Relaxed surfaces of Au5CuTl3As4P2 (P21/m)

Miller indices refer to the conventional cell with roughly a = 6.2 Å, b = 11.6 Å, c = 10.3 Å, beta = 106.0°. A slab's termination, or an adsorbate's site, needn't be the most stable one. Unless it was free, the lattice is the bulk crystal's, which may come from another functional.

A (001) slab (8 As, 10 Au, 2 Cu, 4 P and 6 Tl atoms), relaxed in r2SCAN with the first 12 atoms held:
30
Lattice="6.0723 0 0 0 11.4738 0 0 0 24.3424" pbc="T T F"
Tl 1.7 2.868 10.478
Tl 1.196 8.605 10.61
Au 4.597 2.868 11.145
P 4.764 0.563 11.439
P 4.764 5.174 11.439
Au 0.877 0.099 12.108
Au 0.877 5.637 12.108
As 3.163 6.166 12.819
As 3.163 11.044 12.819
Au 3.424 8.605 12.942
Tl 0.966 2.868 13.871
Tl 0.171 8.605 13.888
Tl 2.944 2.868 7.409
As 5.867 0.372 8.057
As 5.867 5.365 8.057
Au 5.7 2.868 8.328
Au 2.027 0.024 9.073
Au 2.027 5.713 9.073
P 4.293 6.233 9.574
P 4.293 10.978 9.574
Au 4.405 8.605 9.847
Cu 3.683 2.868 14.604
As 3.831 0.573 14.912
As 3.831 5.164 14.912
Au 0.079 5.897 15.348
Au 0.079 11.314 15.348
Cu 2.4 8.605 15.55
As 2.26 6.39 16.35
As 2.26 10.821 16.35
Tl 4.765 8.605 16.974

A (001) slab (8 As, 10 Au, 2 Cu, 4 P and 6 Tl atoms), relaxed in r2SCAN with the first 14 atoms held:
30
Lattice="6.0723 0 0 0 11.4738 0 0 0 24.3424" pbc="T T F"
Tl 4.765 8.605 6.119
As 2.26 6.39 6.742
As 2.26 10.821 6.742
Cu 2.4 8.605 7.542
Au 0.079 5.897 7.744
Au 0.079 11.314 7.744
As 3.831 0.573 8.18
As 3.831 5.164 8.18
Cu 3.683 2.868 8.488
Tl 0.966 2.868 9.222
Tl 0.171 8.605 9.204
Au 3.424 8.605 10.151
As 3.163 6.166 10.273
As 3.163 11.044 10.273
Au 0.855 0.064 10.956
Au 0.855 5.673 10.956
P 4.751 0.521 11.674
P 4.751 5.216 11.674
Au 4.57 2.868 11.777
Tl 1.659 2.868 12.492
Tl 1.245 8.605 12.789
Au 4.394 8.605 13.262
P 4.272 6.232 13.547
P 4.272 10.979 13.547
Au 2.003 0.025 14.031
Au 2.003 5.712 14.031
Au 5.699 2.868 14.712
As 5.849 0.383 15.047
As 5.849 5.353 15.047
Tl 2.924 2.868 15.574

A (001) slab with H added as an adsorbate (8 As, 10 Au, 2 Cu, 1 H, 4 P and 6 Tl atoms), relaxed in r2SCAN with the first 16 atoms held:
31
Lattice="6.0723 0 0 0 11.4738 0 0 0 24.3424" pbc="T T F"
Tl 2.944 2.868 6.159
As 5.867 0.372 6.807
As 5.867 5.365 6.807
Au 5.7 2.868 7.078
Au 2.027 0.024 7.823
Au 2.027 5.713 7.823
P 4.293 6.233 8.324
P 4.293 10.978 8.324
Au 4.405 8.605 8.597
Tl 1.7 2.868 9.228
Tl 1.196 8.605 9.36
Au 4.597 2.868 9.895
P 4.764 0.563 10.189
P 4.764 5.174 10.189
Au 0.877 0.099 10.858
Au 0.877 5.637 10.858
As 3.166 11.016 11.529
As 3.177 6.135 11.581
Au 3.4 8.576 11.706
Tl 0.139 8.501 12.538
Tl 0.732 2.854 12.734
Cu 3.586 2.839 13.156
As 3.778 0.601 13.61
As 3.854 5.066 13.632
Au 6.042 11.325 14.034
Au 0.117 5.763 14.095
Cu 2.491 8.327 14.308
As 2.165 10.589 14.744
As 2.295 6.171 15.168
Tl 4.928 8.05 15.66
H 2.365 11.047 16.173

A (001) slab with H added as an adsorbate (8 As, 10 Au, 2 Cu, 1 H, 4 P and 6 Tl atoms), relaxed in r2SCAN with the first 14 atoms held:
31
Lattice="6.0723 0 0 0 11.4738 0 0 0 24.3424" pbc="T T F"
Tl 4.765 8.605 6.119
As 2.26 6.39 6.742
As 2.26 10.821 6.742
Cu 2.4 8.605 7.542
Au 0.079 5.897 7.744
Au 0.079 11.314 7.744
As 3.831 0.573 8.18
As 3.831 5.164 8.18
Cu 3.683 2.868 8.488
Tl 0.966 2.868 9.222
Tl 0.171 8.605 9.204
Au 3.424 8.605 10.151
As 3.163 6.166 10.273
As 3.163 11.044 10.273
Au 0.867 0.085 10.971
Au 0.859 5.688 10.987
P 4.759 0.563 11.649
P 4.75 5.236 11.695
Au 4.582 2.897 11.807
Tl 1.715 2.912 12.509
Tl 1.209 8.606 12.59
Au 4.368 8.631 13.214
P 4.241 6.292 13.545
P 4.226 10.973 13.492
Au 2.027 0.044 14.014
Au 1.962 5.832 14.053
As 5.85 0.624 14.782
Au 5.616 3.09 14.789
As 5.803 5.532 15.119
Tl 2.817 3.387 15.653
H 5.569 11.47 16.129

A (001) slab with CO added as an adsorbate (8 As, 10 Au, 1 C, 2 Cu, 1 O, 4 P and 6 Tl atoms), relaxed in r2SCAN with the first 14 atoms held:
32
Lattice="6.0723 0 0 0 11.4738 0 0 0 24.3424" pbc="T T F"
Tl 4.765 8.605 6.119
As 2.26 6.39 6.742
As 2.26 10.821 6.742
Cu 2.4 8.605 7.542
Au 0.079 5.897 7.744
Au 0.079 11.314 7.744
As 3.831 0.573 8.18
As 3.831 5.164 8.18
Cu 3.683 2.868 8.488
Tl 0.966 2.868 9.222
Tl 0.171 8.605 9.204
Au 3.424 8.605 10.151
As 3.163 6.166 10.273
As 3.163 11.044 10.273
Au 0.856 0.064 10.956
Au 0.856 5.672 10.956
P 4.752 0.52 11.673
P 4.752 5.216 11.673
Au 4.574 2.868 11.78
Tl 1.663 2.868 12.481
Tl 1.235 8.605 12.865
Au 4.38 8.605 13.269
P 4.268 6.229 13.549
P 4.268 10.982 13.549
Au 2.002 0.039 14.031
Au 2.002 5.698 14.031
Au 5.692 2.868 14.708
As 5.846 0.389 15.047
As 5.846 5.348 15.047
Tl 2.916 2.868 15.564
C 1.205 8.605 16.035
O 1.452 8.605 17.135

A (001) slab (8 As, 10 Au, 2 Cu, 4 P and 6 Tl atoms), relaxed in r2SCAN with the first 16 atoms held:
30
Lattice="6.0723 0 0 0 11.4738 0 0 0 24.3424" pbc="T T F"
Tl 2.944 2.868 6.159
As 5.867 0.372 6.807
As 5.867 5.365 6.807
Au 5.7 2.868 7.078
Au 2.027 0.024 7.823
Au 2.027 5.713 7.823
P 4.293 6.233 8.324
P 4.293 10.978 8.324
Au 4.405 8.605 8.597
Tl 1.7 2.868 9.228
Tl 1.196 8.605 9.36
Au 4.597 2.868 9.895
P 4.764 0.563 10.189
P 4.764 5.174 10.189
Au 0.877 0.099 10.858
Au 0.877 5.637 10.858
As 3.173 6.148 11.577
As 3.173 11.062 11.577
Au 3.397 8.605 11.7
Tl 0.171 8.605 12.522
Tl 0.74 2.868 12.921
Cu 3.587 2.868 13.366
As 3.796 0.584 13.681
As 3.796 5.153 13.681
Au 0.049 5.873 14.108
Au 0.049 11.338 14.108
Cu 2.348 8.605 14.289
As 2.222 6.396 15.098
As 2.222 10.815 15.098
Tl 4.784 8.605 15.606
